Relaxed point defects in TiV2O7 (Pa-3)

Each is one defect in a periodic cell, named by the atoms that it adds and removes. Nearby atoms may have rearranged, and its site needn't be the most stable one. Unless it was free, the lattice is the bulk crystal's, which may come from another functional.

O in place of one V atom (O57Ti8V15, charge -3), loosely relaxed in r2SCAN:
80
Lattice="8.5662 8.5662 0 8.5662 0 -8.5662 0 8.5662 -8.5662" pbc="T T T"
Ti 12.76 12.843 -17.005
O 11.765 12.371 -15.454
O 11.162 13.228 -14.52
V 9.738 7.361 -13.964
O 12.087 9.912 -13.913
O 10.239 12.425 -13.764
Ti 12.748 8.726 -13
Ti 8.564 4.282 -12.799
O 8.749 8.309 -12.827
Ti 4.318 8.542 -12.805
O 13.267 12.713 -12.693
O 6.124 9.276 -12.407
O 8.289 11.03 -12.363
O 7.124 5.303 -12.179
O 14.395 9.629 -12.224
O 13.303 15.435 -12.19
V 7.741 9.469 -11.968
O 16.547 11.317 -11.761
V 13.974 13.839 -11.808
O 9.649 4.894 -11.297
O 11.809 9.077 -11.244
O 3.677 9.109 -11.057
O 9.376 13.209 -11.104
O 7.864 9.228 -10.29
O 13.705 13.506 -10.101
V 9.582 5.322 -9.657
V 11.813 9.573 -9.649
O 9.071 6.933 -9.488
V 3.266 9.51 -9.464
O 12.284 11.196 -9.501
V 9.54 13.796 -9.528
O 9.036 15.416 -9.449
O 1.591 9.344 -9.275
O 3.681 11.124 -9.187
O 11.165 13.695 -9.051
O 11.133 5.207 -9.038
O 10.253 9.38 -8.986
O 8.502 4.228 -8.765
O 12.956 8.538 -8.744
Ti 8.54 8.561 -8.592
Ti 12.867 12.832 -8.588
Ti 8.553 17.098 -8.548
O 4.124 8.432 -8.367
O 8.543 12.834 -8.409
O 6.851 7.685 -8.199
O 5.924 3.306 -8.084
O 15.525 7.674 -7.882
O 5.889 12.021 -7.913
O 8.089 1.632 -7.657
O 7.925 10.17 -7.719
V 7.553 3.257 -7.616
O 13.358 5.953 -7.638
V 13.85 7.567 -7.578
O 4.854 5.824 -7.544
V 5.323 7.458 -7.475
V 7.486 11.79 -7.442
O 0.996 7.976 -6.987
O 3.423 3.621 -6.923
O 9.28 7.962 -6.901
O 7.677 3.91 -6.075
O 13.545 8.156 -6.03
O 5.383 7.954 -5.884
O 7.631 12.154 -5.797
O 0.578 5.775 -5.362
V 3.255 3.303 -5.263
V 9.471 7.713 -5.229
O 3.884 1.771 -4.93
O 8.995 6.146 -4.854
O 2.767 7.333 -4.886
O 1.61 3.302 -4.834
O 11.077 7.992 -4.766
Ti 8.629 4.291 -4.343
O 4.142 4.49 -4.309
O 8.422 8.803 -4.315
O 6.9 4.893 -3.669
O 5.066 6.921 -3.28
V 5.296 5.297 -3.192
V 7.419 9.706 -3.167
O 4.993 4.766 -1.579
O 7.592 9.081 -1.582

O in place of one V atom (O57Ti8V15, charge +2, atomic moments summing to 0.8 μB), loosely relaxed in r2SCAN:
80
Lattice="8.5662 8.5662 0 8.5662 0 -8.5662 0 8.5662 -8.5662" pbc="T T T"
O 13.383 14.407 -16.094
O 9.287 8.11 -15.428
O 11.288 12.78 -15.237
O 11.407 11.844 -14.382
V 9.598 7.527 -13.871
O 9.221 5.894 -13.8
O 11.262 7.796 -13.435
O 10.566 11.794 -13.426
Ti 8.531 4.313 -12.828
Ti 4.316 8.642 -12.793
O 12.998 13.076 -12.777
O 8.556 8.384 -12.738
Ti 12.766 8.461 -12.483
O 5.999 9.555 -12.328
O 14.335 9.479 -12.192
O 8.269 11.125 -12.166
O 15.59 13.778 -12.25
O 13.386 15.675 -11.936
V 7.613 9.588 -11.846
V 13.894 13.98 -11.809
O 9.582 4.9 -11.273
O 9.373 13.324 -11.212
O 11.806 9.153 -11.121
O 7.723 9.242 -10.175
O 13.625 13.474 -10.127
V 9.699 5.444 -9.683
O 9.242 7.087 -9.565
V 3.229 9.677 -9.598
V 9.474 13.682 -9.542
V 11.779 9.592 -9.424
O 9 15.289 -9.265
O 1.71 9.121 -9.154
O 12.504 11.082 -9.225
O 11.315 5.307 -9.144
O 3.408 11.292 -9.078
O 11.072 13.465 -9.068
O 10.164 9.687 -8.944
O 4.547 8.727 -8.812
O 8.664 4.423 -8.69
Ti 4.322 4.312 -8.574
Ti 12.882 4.339 -8.58
Ti 8.604 8.618 -8.59
O 8.359 12.609 -8.641
O 12.631 8.386 -8.5
O 6.976 7.469 -8.109
O 15.366 7.754 -8.062
O 8.029 1.724 -8.019
O 6.043 3.688 -7.893
V 5.364 7.617 -7.779
O 5.696 11.884 -7.79
V 7.686 3.345 -7.674
O 4.641 6.137 -7.735
O 7.781 10.051 -7.572
V 13.799 7.498 -7.478
V 7.387 11.707 -7.477
O 9.44 7.95 -6.967
O 3.485 3.902 -6.829
O 8.114 3.666 -6.048
O 5.253 8.29 -5.964
O 13.701 8.04 -5.902
O 4.391 9.301 -5.871
O 7.686 12.271 -5.925
O 3.787 1.691 -5.26
V 3.208 3.262 -5.298
V 9.561 7.606 -5.309
O 9.188 5.942 -5.057
O 1.581 3.325 -4.867
O 11.117 7.91 -4.761
O 8.368 8.616 -4.467
Ti 8.528 4.347 -4.308
O 4.147 4.253 -4.067
O 6.828 4.994 -3.869
O 7.97 11.206 -3.367
O 4.831 6.848 -3.274
V 7.466 9.599 -3.301
V 5.272 5.183 -3.199
O 3.456 0.936 -2.685
O 7.777 8.957 -1.772
O 5.291 4.688 -1.559
Ti 8.506 8.474 -0.04

O in place of one V atom (O57Ti8V15, charge -2, atomic moments summing to 0.9 μB), loosely relaxed in r2SCAN:
80
Lattice="8.5662 8.5662 0 8.5662 0 -8.5662 0 8.5662 -8.5662" pbc="T T T"
Ti 17.108 17.092 -17.109
O 9.528 7.973 -15.545
O 11.63 12.16 -15.488
O 11.043 12.942 -14.563
V 9.717 7.393 -13.945
O 12.171 9.994 -13.906
O 10.27 12.159 -13.738
Ti 12.768 8.773 -13.002
Ti 8.572 4.279 -12.795
O 8.725 8.359 -12.822
Ti 4.347 8.581 -12.79
O 13.188 12.797 -12.741
O 6.119 9.343 -12.386
O 8.285 11.083 -12.317
O 7.105 5.238 -12.185
O 14.441 9.62 -12.232
O 13.345 15.485 -12.16
V 7.736 9.514 -11.945
V 13.951 13.857 -11.821
O 9.65 4.887 -11.275
O 11.837 9.105 -11.234
O 3.657 9.152 -11.069
O 9.385 13.231 -11.137
O 7.858 9.236 -10.274
O 13.671 13.481 -10.123
V 9.593 5.314 -9.642
V 11.818 9.567 -9.63
O 9.071 6.919 -9.473
V 3.255 9.557 -9.473
O 12.303 11.182 -9.456
V 9.523 13.796 -9.539
O 9.026 15.411 -9.453
O 1.588 9.345 -9.254
O 3.643 11.19 -9.22
O 11.156 5.207 -9.01
O 10.246 9.38 -8.994
O 11.132 13.679 -9.047
O 8.524 4.213 -8.756
O 12.932 8.495 -8.722
Ti 8.541 8.563 -8.589
Ti 12.861 12.844 -8.591
Ti 12.824 4.325 -8.529
O 8.477 12.83 -8.463
O 4.149 8.513 -8.377
O 6.862 7.692 -8.186
O 5.934 3.352 -8.042
O 15.5 7.637 -7.91
O 5.825 12.002 -7.869
O 8.059 1.625 -7.655
O 7.913 10.178 -7.713
V 7.562 3.257 -7.607
O 4.824 5.864 -7.587
O 13.317 5.911 -7.569
V 13.838 7.541 -7.557
V 5.316 7.49 -7.49
V 7.462 11.792 -7.453
O 3.416 3.661 -6.916
O 9.304 7.975 -6.895
O 7.745 3.916 -6.063
O 13.589 8.156 -6.018
O 5.37 7.949 -5.888
O 7.654 12.171 -5.826
V 3.257 3.315 -5.27
O 0.593 5.793 -5.308
V 9.524 7.679 -5.24
O 3.91 1.79 -4.961
O 9.148 6.047 -4.931
O 2.748 7.417 -4.888
O 1.621 3.298 -4.837
O 11.116 8.003 -4.79
Ti 8.569 4.336 -4.31
O 4.133 4.519 -4.289
O 8.438 8.678 -4.288
O 6.902 4.963 -3.703
O 5.042 6.936 -3.277
V 5.281 5.326 -3.217
V 7.462 9.667 -3.172
O 8.045 11.266 -3.234
O 5.053 4.796 -1.571
O 7.593 9.077 -1.572

Ti in place of one O atom (O55Ti9V16, charge +2), loosely relaxed in r2SCAN:
80
Lattice="8.5662 8.5662 0 8.5662 0 -8.5662 0 8.5662 -8.5662" pbc="T T T"
O 13.534 14.419 -16.234
O 11.599 12.573 -15.622
O 9.315 8.158 -15.403
V 11.946 11.96 -13.96
V 9.519 7.547 -13.852
O 12.201 10.305 -13.781
O 9.035 5.927 -13.743
O 11.135 7.751 -13.369
O 10.366 12.48 -13.392
O 13.128 12.959 -13.167
O 8.466 8.492 -12.752
Ti 12.765 8.632 -12.831
Ti 8.528 12.93 -12.712
O 5.885 9.564 -12.461
O 7.026 5.047 -12.065
O 8.068 11.209 -12.14
O 13.61 15.547 -12.029
V 7.463 9.627 -11.917
V 13.938 13.892 -11.874
O 9.535 4.759 -11.24
O 11.883 9.221 -11.211
O 3.54 9.106 -11.093
O 9.258 13.497 -11.089
O 13.411 13.362 -10.359
O 7.473 9.258 -10.213
V 9.791 5.448 -9.722
O 9.057 6.98 -9.553
V 11.76 9.542 -9.542
V 3.29 9.67 -9.523
V 9.446 13.801 -9.417
O 11.44 5.453 -9.344
O 12.338 11.103 -9.233
O 9.076 15.427 -9.174
O 1.686 9.383 -9.059
O 10.137 9.366 -9.002
O 11.041 13.497 -8.962
Ti 8.373 8.627 -8.785
O 12.758 8.38 -8.681
Ti 17.104 8.594 -8.584
Ti 12.819 12.883 -8.582
O 9.063 4.34 -8.457
O 4.435 8.831 -8.463
O 8.335 12.754 -8.528
O 6.112 3.838 -8.192
O 15.419 7.86 -7.954
O 7.961 1.755 -7.859
O 4.681 6.094 -7.86
O 6.994 7.648 -7.899
O 5.734 11.826 -7.882
V 7.657 3.392 -7.708
V 13.815 7.526 -7.553
O 7.977 10.114 -7.598
V 5.309 7.624 -7.517
V 7.397 11.716 -7.455
O 3.732 3.706 -6.828
O 9.69 6.571 -6.659
Ti 9.825 4.735 -6.612
O 8.073 3.927 -6.049
O 13.468 8.022 -5.966
O 5.075 8.005 -5.882
O 7.589 12.263 -5.874
V 3.311 3.257 -5.259
O 3.541 1.583 -5.045
O 1.674 3.563 -5.01
V 9.585 7.26 -5.042
O 11.124 7.52 -4.458
O 8.304 8.32 -4.459
Ti 8.591 12.815 -4.298
O 4.314 4.234 -4.155
Ti 12.803 8.557 -4.246
O 6.928 5.355 -3.97
O 5.85 9.482 -3.7
O 8.16 11.041 -3.558
O 4.736 6.939 -3.382
V 7.518 9.492 -3.354
V 5.342 5.376 -3.299
O 5.411 4.844 -1.662
O 7.784 9.006 -1.741
O 3.606 2.783 -0.914
Ti 4.397 4.352 -0.156

Ti in place of one O atom (O55Ti9V16, charge +4, atomic moments summing to 1.7 μB), loosely relaxed in r2SCAN:
80
Lattice="8.5662 8.5662 0 8.5662 0 -8.5662 0 8.5662 -8.5662" pbc="T T T"
O 9.252 8.138 -15.409
O 11.886 12.45 -15.429
V 9.535 7.483 -13.878
V 11.965 12.072 -13.717
O 10.37 12.753 -13.477
O 11.116 7.842 -13.38
O 12.097 10.44 -13.444
O 13.159 12.993 -12.879
Ti 4.315 8.596 -12.831
Ti 12.77 8.625 -12.784
O 8.395 8.243 -12.698
Ti 8.503 12.696 -12.714
O 5.992 9.633 -12.526
O 14.38 9.484 -12.217
O 7.15 5.284 -12.12
O 8.351 11.014 -12.13
O 5.025 7.066 -11.852
V 7.518 9.497 -11.913
V 14.079 14.011 -11.715
O 9.707 4.823 -11.286
O 3.571 9.294 -11.198
O 9.232 13.518 -11.243
O 11.935 9.033 -11.07
O 7.369 9.236 -10.207
O 13.786 13.419 -10.156
V 9.607 5.442 -9.742
O 8.992 7.007 -9.611
V 3.297 9.629 -9.562
V 9.514 13.795 -9.555
V 11.732 9.584 -9.48
O 12.254 11.201 -9.359
O 3.525 11.306 -9.312
O 11.17 13.705 -9.243
O 9.005 15.352 -9.23
O 1.709 9.247 -9.111
O 10.083 9.361 -8.994
Ti 8.321 8.65 -8.783
O 11.023 5.223 -8.739
Ti 4.405 12.856 -8.654
O 8.678 4.393 -8.566
O 4.47 8.704 -8.613
O 8.601 12.655 -8.572
Ti 12.767 12.915 -8.565
O 12.717 8.595 -8.418
O 7.919 1.745 -7.977
O 15.406 7.851 -8.031
O 5.893 11.926 -8.041
O 5.908 3.607 -7.81
O 13.435 5.919 -7.8
O 7.022 7.652 -7.84
V 7.536 3.323 -7.659
O 4.72 6.055 -7.71
O 7.988 10.121 -7.559
V 5.31 7.625 -7.503
V 13.828 7.557 -7.521
V 7.522 11.753 -7.492
O 3.332 3.781 -6.957
Ti 10.041 4.696 -6.959
O 9.589 6.34 -6.468
O 8.336 3.793 -6.147
O 13.678 7.882 -5.866
O 5.005 8.195 -5.934
O 7.628 12.326 -5.917
V 3.192 3.201 -5.372
O 3.747 1.606 -5.26
O 0.689 5.818 -5.272
V 9.664 7.714 -5.287
O 10.134 11.804 -4.898
O 11.209 7.734 -4.629
O 8.332 8.608 -4.53
O 4.134 4.284 -4.313
Ti 8.613 12.809 -4.305
O 6.846 4.946 -4.013
O 4.834 6.884 -3.56
V 5.237 5.266 -3.405
O 7.964 11.233 -3.41
V 7.482 9.6 -3.327
O 5.068 4.819 -1.757
O 7.82 8.992 -1.78
Ti 8.542 8.536 -0.051

Ti in place of one O atom (O55Ti9V16, charge +6), loosely relaxed in r2SCAN:
80
Lattice="8.5662 8.5662 0 8.5662 0 -8.5662 0 8.5662 -8.5662" pbc="T T T"
O 11.566 12.34 -15.326
V 12.772 11.793 -14.35
V 9.657 7.422 -13.972
O 12.433 10.257 -13.862
O 9.21 5.813 -13.694
O 8.678 8.428 -12.91
O 12.608 12.789 -12.704
O 6.099 9.411 -12.391
O 8.353 11.167 -12.367
O 15.422 13.485 -12.374
O 13.561 15.491 -12.36
V 7.734 9.585 -11.983
V 13.883 13.925 -11.969
O 11.712 9.001 -11.349
O 9.744 13.098 -11.267
O 3.643 9.178 -11.169
O 9.305 4.846 -11.139
Ti 11.566 12.659 -10.951
O 13.173 13.593 -10.364
O 7.929 9.282 -10.323
O 12.047 11.275 -9.912
V 11.773 9.467 -9.746
V 3.244 9.618 -9.561
V 9.306 13.77 -9.615
O 8.996 15.37 -9.606
V 9.396 5.338 -9.534
O 8.901 6.932 -9.431
O 1.611 9.344 -9.241
O 3.682 11.233 -9.205
O 10.985 13.503 -9.182
O 11.042 5.26 -9.033
O 10.28 9.314 -9.022
O 12.96 8.588 -8.849
O 8.073 12.893 -8.729
O 8.38 4.271 -8.57
Ti 8.505 8.609 -8.589
Ti 17.083 8.594 -8.552
Ti 12.553 4.426 -8.508
O 4.134 8.589 -8.414
Ti 4.269 4.377 -8.331
O 5.767 3.298 -8.192
O 6.793 7.847 -8.166
O 15.476 7.656 -8.039
O 7.788 10.291 -7.8
O 4.865 5.92 -7.698
O 7.986 1.657 -7.643
V 7.388 3.229 -7.58
O 13.315 5.925 -7.625
V 13.838 7.574 -7.633
V 5.268 7.619 -7.527
V 7.328 11.845 -7.453
O 0.842 7.855 -7.041
O 5.517 11.946 -7.05
O 3.302 3.797 -6.906
O 9.252 8.005 -6.888
O 13.611 8.209 -6.108
O 7.455 3.877 -5.994
O 8.023 12.243 -6.027
O 5.292 7.999 -5.884
V 9.584 7.517 -5.291
O 3.93 1.803 -5.154
V 3.35 3.36 -5.227
O 9.334 5.787 -5.094
O 2.747 7.638 -5.037
O 11.167 7.922 -4.84
O 1.801 3.36 -4.59
Ti 8.306 4.381 -4.406
Ti 4.342 0.15 -4.324
O 4.419 4.382 -4.256
Ti 4.296 8.465 -4.312
Ti 0.136 4.177 -4.219
O 8.443 8.356 -4.24
O 5.827 9.424 -3.643
O 8.026 11.092 -3.553
O 7.023 5.187 -3.424
O 4.836 6.926 -3.292
V 7.494 9.497 -3.267
V 5.309 5.328 -3.089
O 7.673 9.133 -1.626
O 5.038 4.801 -1.503

Ti in place of one O atom (O55Ti9V16, charge +3, atomic moments summing to 0.9 μB), loosely relaxed in r2SCAN:
80
Lattice="8.5662 8.5662 0 8.5662 0 -8.5662 0 8.5662 -8.5662" pbc="T T T"
O 11.647 12.604 -15.577
O 9.274 8.178 -15.384
V 11.964 11.973 -13.918
O 9.084 5.908 -13.771
V 9.519 7.539 -13.849
O 12.235 10.327 -13.763
O 11.132 7.782 -13.382
O 10.367 12.483 -13.393
O 13.127 12.968 -13.113
Ti 4.245 8.566 -12.798
Ti 12.772 8.619 -12.825
O 8.446 8.411 -12.701
Ti 8.502 12.841 -12.665
O 5.913 9.578 -12.53
O 7.047 5.082 -12.092
O 8.145 11.141 -12.094
O 5.061 7.009 -11.984
V 7.454 9.572 -11.904
V 13.965 13.921 -11.848
O 9.55 4.765 -11.259
O 11.897 9.202 -11.205
O 9.314 13.634 -11.195
O 3.59 9.182 -11.095
O 13.478 13.378 -10.325
O 7.369 9.206 -10.211
V 9.776 5.448 -9.745
O 9.045 6.977 -9.57
V 11.722 9.568 -9.551
V 3.304 9.662 -9.502
V 9.442 13.812 -9.475
O 11.406 5.462 -9.319
O 12.281 11.144 -9.277
O 1.706 9.3 -9.064
O 10.078 9.39 -9.067
O 8.99 15.391 -9.135
O 11.038 13.572 -9.003
Ti 8.342 8.618 -8.8
O 12.693 8.438 -8.621
Ti 17.096 8.598 -8.573
O 8.372 12.682 -8.645
Ti 12.798 12.896 -8.583
O 4.47 8.812 -8.474
O 9.055 4.373 -8.423
O 6.081 3.801 -8.145
O 7.996 1.792 -7.893
O 7.021 7.616 -7.87
O 15.379 7.951 -7.941
O 5.76 11.843 -7.923
O 4.688 6.083 -7.834
V 7.641 3.406 -7.693
O 13.555 5.878 -7.731
O 7.957 10.101 -7.611
V 5.326 7.612 -7.506
V 13.787 7.554 -7.549
V 7.42 11.715 -7.505
O 3.675 3.699 -6.859
Ti 9.863 4.749 -6.623
O 9.779 6.558 -6.587
O 8.116 3.943 -6.045
O 5.08 8.017 -5.88
O 13.432 7.957 -5.939
O 7.621 12.298 -5.938
V 3.296 3.232 -5.282
O 3.542 1.558 -5.086
O 1.662 3.518 -5.001
V 9.596 7.244 -4.948
O 8.323 8.351 -4.47
O 11.121 7.527 -4.354
Ti 8.588 12.808 -4.332
O 4.307 4.21 -4.189
O 6.932 5.285 -3.969
O 5.855 9.457 -3.683
O 8.119 11.071 -3.574
O 4.735 6.909 -3.414
V 7.519 9.504 -3.351
V 5.326 5.343 -3.323
O 5.363 4.809 -1.695
O 7.81 9.017 -1.747
O 3.551 2.783 -0.831
Ti 4.395 4.356 -0.151

Ti in place of one O atom (O55Ti9V16, charge +5, atomic moments summing to 0.9 μB), loosely relaxed in r2SCAN:
80
Lattice="8.5662 8.5662 0 8.5662 0 -8.5662 0 8.5662 -8.5662" pbc="T T T"
O 11.575 12.359 -15.347
V 12.767 11.799 -14.353
V 9.655 7.44 -13.969
O 12.443 10.239 -13.916
O 9.188 5.837 -13.693
O 8.688 8.454 -12.905
O 12.587 12.736 -12.713
O 6.09 9.399 -12.403
O 15.416 13.445 -12.385
O 8.323 11.171 -12.309
O 13.5 15.468 -12.343
V 7.717 9.582 -11.971
V 13.86 13.895 -11.967
O 11.732 9.051 -11.362
O 9.734 13.133 -11.299
O 9.299 4.851 -11.147
O 3.654 9.153 -11.146
Ti 11.583 12.683 -10.929
O 7.885 9.253 -10.314
O 13.232 13.571 -10.314
O 12.09 11.277 -9.844
V 11.763 9.505 -9.747
V 9.311 13.775 -9.627
O 9.002 15.388 -9.596
V 9.401 5.334 -9.539
V 3.261 9.603 -9.545
O 8.938 6.937 -9.423
O 1.617 9.361 -9.241
O 3.723 11.215 -9.207
O 10.976 13.51 -9.153
O 11.05 5.227 -9.052
O 10.251 9.349 -9.048
O 12.935 8.604 -8.835
O 8.068 12.872 -8.74
O 8.386 4.284 -8.566
Ti 8.498 8.613 -8.587
Ti 17.095 8.577 -8.573
Ti 12.57 4.417 -8.513
Ti 4.27 4.351 -8.37
O 4.133 8.569 -8.395
O 6.798 7.799 -8.167
O 5.794 3.305 -8.134
O 15.468 7.678 -8.037
O 7.758 10.273 -7.802
O 8.009 1.65 -7.662
O 4.832 5.906 -7.677
O 13.313 5.943 -7.66
V 7.42 3.224 -7.559
V 13.828 7.592 -7.641
V 5.271 7.586 -7.52
V 7.327 11.845 -7.466
O 5.522 11.975 -7.065
O 0.844 7.87 -7.036
O 3.314 3.746 -6.922
O 9.256 8.026 -6.89
O 13.596 8.203 -6.104
O 7.536 3.844 -5.967
O 8.03 12.236 -6.04
O 5.304 7.978 -5.876
V 9.574 7.523 -5.295
V 3.339 3.356 -5.239
O 3.898 1.792 -5.109
O 9.33 5.799 -5.119
O 2.746 7.644 -5.032
O 11.151 7.927 -4.832
O 1.787 3.404 -4.619
Ti 8.345 4.392 -4.359
Ti 4.337 0.122 -4.317
O 4.414 4.402 -4.28
Ti 4.299 8.489 -4.323
Ti 0.097 4.201 -4.227
O 8.421 8.341 -4.241
O 5.827 9.456 -3.66
O 8.066 11.074 -3.552
O 7.019 5.206 -3.448
O 4.835 6.944 -3.294
V 7.493 9.501 -3.271
V 5.303 5.34 -3.111
O 7.662 9.129 -1.631
O 5.036 4.801 -1.528

Ti in place of one V atom (O56Ti9V15, charge -1), relaxed in r2SCAN:
80
Lattice="8.5662 8.5662 0 8.5662 0 -8.5662 0 8.5662 -8.5662" pbc="T T T"
Ti 8.586 8.588 -17.111
O 11.959 12.306 -15.596
O 9.456 8.038 -15.472
V 9.582 7.546 -13.854
Ti 11.816 11.819 -13.879
O 9.083 5.931 -13.737
O 12.303 10.104 -13.731
O 11.195 7.634 -13.371
O 10.099 11.963 -13.39
Ti 8.576 12.828 -12.857
Ti 17.119 12.853 -12.857
O 8.566 8.584 -12.834
O 12.889 12.892 -12.804
Ti 12.842 17.121 -12.847
O 5.908 9.444 -12.303
O 15.516 13.736 -12.274
O 13.425 15.518 -11.965
O 7.959 11.218 -11.944
V 7.522 9.597 -11.816
V 13.888 13.89 -11.809
O 9.441 4.831 -11.222
O 3.395 9.083 -11.203
O 11.976 9.098 -11.195
O 9.404 13.428 -11.189
O 7.67 9.114 -10.198
O 13.736 13.428 -10.18
V 9.594 5.317 -9.609
V 3.276 9.588 -9.59
V 11.821 9.591 -9.593
V 9.581 13.881 -9.576
O 9.115 6.935 -9.458
O 3.759 11.2 -9.503
O 12.289 11.213 -9.464
O 9.133 15.506 -9.404
O 11.216 5.187 -9.171
O 10.199 9.438 -9.122
O 1.657 9.46 -9.1
O 11.207 13.712 -9.125
O 8.582 4.3 -8.564
Ti 12.823 4.274 -8.551
O 4.297 8.571 -8.553
Ti 8.561 8.562 -8.57
O 12.852 8.587 -8.559
Ti 12.851 12.844 -8.578
O 8.57 12.854 -8.546
O 5.928 3.398 -8.047
O 6.933 7.672 -8.017
O 15.505 7.725 -7.998
O 5.931 11.975 -8.031
O 8.031 1.661 -7.678
O 4.826 5.912 -7.688
O 13.425 5.943 -7.728
O 8.007 10.201 -7.7
V 7.543 3.28 -7.548
V 5.313 7.526 -7.539
V 13.879 7.556 -7.55
V 7.536 11.822 -7.543
O 3.417 3.705 -6.94
O 9.433 8.013 -6.932
O 7.633 3.761 -5.936
O 5.182 7.968 -5.919
O 13.711 8.009 -5.925
O 7.666 12.289 -5.92
V 3.248 3.25 -5.316
V 9.588 7.54 -5.31
O 9.099 5.936 -5.158
O 3.703 1.625 -5.146
O 1.623 3.418 -4.862
O 11.211 7.669 -4.844
O 4.26 4.263 -4.302
Ti 4.273 8.578 -4.305
O 8.587 8.575 -4.278
O 6.91 5.16 -3.741
O 5.943 9.406 -3.708
O 4.827 6.912 -3.411
O 8.008 11.209 -3.419
V 5.297 5.298 -3.268
V 7.554 9.585 -3.252
O 5.16 4.828 -1.656
O 7.724 9.132 -1.627

V in place of one O atom (O55Ti8V17, charge +1, atomic moments summing to 1.8 μB), loosely relaxed in r2SCAN:
80
Lattice="8.5662 8.5662 0 8.5662 0 -8.5662 0 8.5662 -8.5662" pbc="T T T"
O 9.441 8.001 -15.466
O 12.204 12.224 -15.549
V 9.535 7.515 -13.855
V 11.831 11.98 -13.941
O 10.225 12.721 -13.82
O 9.068 5.901 -13.681
O 11.941 10.332 -13.543
O 11.132 7.693 -13.338
O 12.891 12.921 -12.901
O 8.465 8.529 -12.832
Ti 12.708 8.68 -12.805
O 5.926 9.492 -12.272
O 14.3 9.53 -12.179
O 8.084 11.225 -12.159
O 15.529 13.59 -12.21
O 13.558 15.534 -11.987
V 7.532 9.615 -11.846
V 13.903 13.886 -11.819
O 9.504 13.498 -11.256
O 9.473 4.626 -11.199
O 3.425 9.083 -11.184
O 11.797 9.105 -11.123
O 7.742 9.21 -10.17
O 13.609 13.434 -10.221
V 9.724 5.326 -9.688
O 9.102 6.918 -9.653
V 3.276 9.623 -9.598
V 9.572 13.857 -9.565
V 11.784 9.535 -9.488
O 3.73 11.263 -9.533
O 12.198 11.185 -9.335
O 9.016 15.434 -9.347
O 11.347 5.221 -9.171
O 1.665 9.431 -9.102
O 11.17 13.76 -9.06
O 10.254 9.232 -8.811
Ti 8.493 8.45 -8.651
O 8.636 12.659 -8.663
Ti 4.449 12.84 -8.689
O 12.937 8.509 -8.631
O 4.331 8.641 -8.577
Ti 12.815 12.846 -8.561
Ti 8.58 0.04 -8.548
O 8.817 4.428 -8.416
O 6.02 11.84 -8.153
O 5.946 3.515 -8.132
O 6.898 7.656 -7.968
O 15.519 7.777 -7.914
O 13.549 5.861 -7.722
O 4.751 5.992 -7.655
O 8.097 1.674 -7.623
V 7.547 3.279 -7.621
O 8.103 10.048 -7.569
V 7.613 11.681 -7.578
V 13.904 7.515 -7.538
V 5.249 7.59 -7.495
O 3.508 3.716 -6.885
O 9.319 7.091 -6.886
V 9.305 5.224 -6.619
O 7.814 4.136 -6.014
O 7.717 12.288 -6.005
O 13.636 7.99 -5.931
O 5.018 8.16 -5.902
V 3.317 3.255 -5.274
O 3.701 1.608 -5.11
V 9.536 7.484 -5.137
O 1.699 3.463 -4.874
O 11.185 7.592 -4.699
O 4.388 4.278 -4.277
O 8.217 8.355 -4.279
Ti 12.803 8.518 -4.286
Ti 8.557 12.771 -4.313
Ti 8.485 4.392 -4.161
O 6.986 5.433 -3.812
O 8.044 11.062 -3.578
O 4.728 6.97 -3.41
V 5.333 5.411 -3.313
V 7.412 9.523 -3.253
O 5.314 4.88 -1.701
O 7.689 9.148 -1.611

V in place of one O atom (O55Ti8V17, charge +3, atomic moments summing to 3.7 μB), loosely relaxed in r2SCAN:
80
Lattice="8.5662 8.5662 0 8.5662 0 -8.5662 0 8.5662 -8.5662" pbc="T T T"
O 11.55 12.355 -15.392
V 12.75 11.779 -14.404
V 9.68 7.45 -13.985
O 12.423 10.19 -13.975
O 9.158 5.864 -13.734
O 8.735 8.502 -12.939
O 12.612 12.705 -12.793
O 6.103 9.337 -12.42
O 15.396 13.423 -12.391
O 13.487 15.418 -12.375
O 8.243 11.186 -12.268
V 7.718 9.569 -11.973
V 13.827 13.83 -11.976
O 11.753 9.145 -11.379
O 9.674 13.137 -11.297
O 9.259 4.939 -11.188
O 3.703 9.06 -11.093
V 11.551 12.746 -10.953
O 7.875 9.18 -10.337
O 13.279 13.558 -10.331
O 12.162 11.31 -9.766
V 11.771 9.595 -9.75
V 9.411 5.325 -9.562
V 9.313 13.763 -9.621
O 8.972 15.393 -9.56
V 3.282 9.559 -9.519
O 9.012 6.937 -9.344
O 1.618 9.352 -9.259
O 3.759 11.17 -9.226
O 11.069 5.126 -9.126
O 10.235 9.409 -9.06
O 10.96 13.478 -9.109
O 12.927 8.639 -8.847
O 8.054 12.863 -8.749
O 8.392 4.242 -8.616
Ti 8.521 8.636 -8.576
Ti 12.609 4.389 -8.519
Ti 4.238 4.281 -8.392
O 4.136 8.552 -8.332
O 5.812 3.296 -8.098
O 6.812 7.744 -8.147
O 15.452 7.685 -8.017
O 7.726 10.238 -7.843
O 8.02 1.632 -7.659
O 4.806 5.867 -7.699
O 13.261 5.987 -7.699
V 13.803 7.619 -7.658
V 7.444 3.213 -7.562
V 5.287 7.529 -7.495
V 7.319 11.833 -7.481
O 5.488 12.008 -7.115
O 0.882 7.891 -7.05
O 3.346 3.678 -6.894
O 9.266 8.061 -6.855
O 13.549 8.232 -6.115
O 7.607 3.851 -5.974
O 7.998 12.21 -6.009
O 5.324 7.906 -5.842
V 9.56 7.542 -5.268
V 3.355 3.368 -5.199
O 9.322 5.823 -5.111
O 3.904 1.808 -4.966
O 2.766 7.608 -5.015
O 11.136 7.939 -4.794
O 1.793 3.451 -4.601
Ti 4.345 0.076 -4.305
Ti 0.073 4.214 -4.273
Ti 8.341 4.412 -4.328
O 4.388 4.497 -4.291
Ti 4.291 8.549 -4.337
O 8.404 8.363 -4.218
O 5.832 9.52 -3.696
O 6.996 5.265 -3.505
O 8.104 11.088 -3.491
V 7.483 9.535 -3.253
O 4.834 7.013 -3.224
V 5.291 5.404 -3.104
O 7.618 9.135 -1.613
O 5.064 4.787 -1.537
Ti 8.539 8.55 -0.029
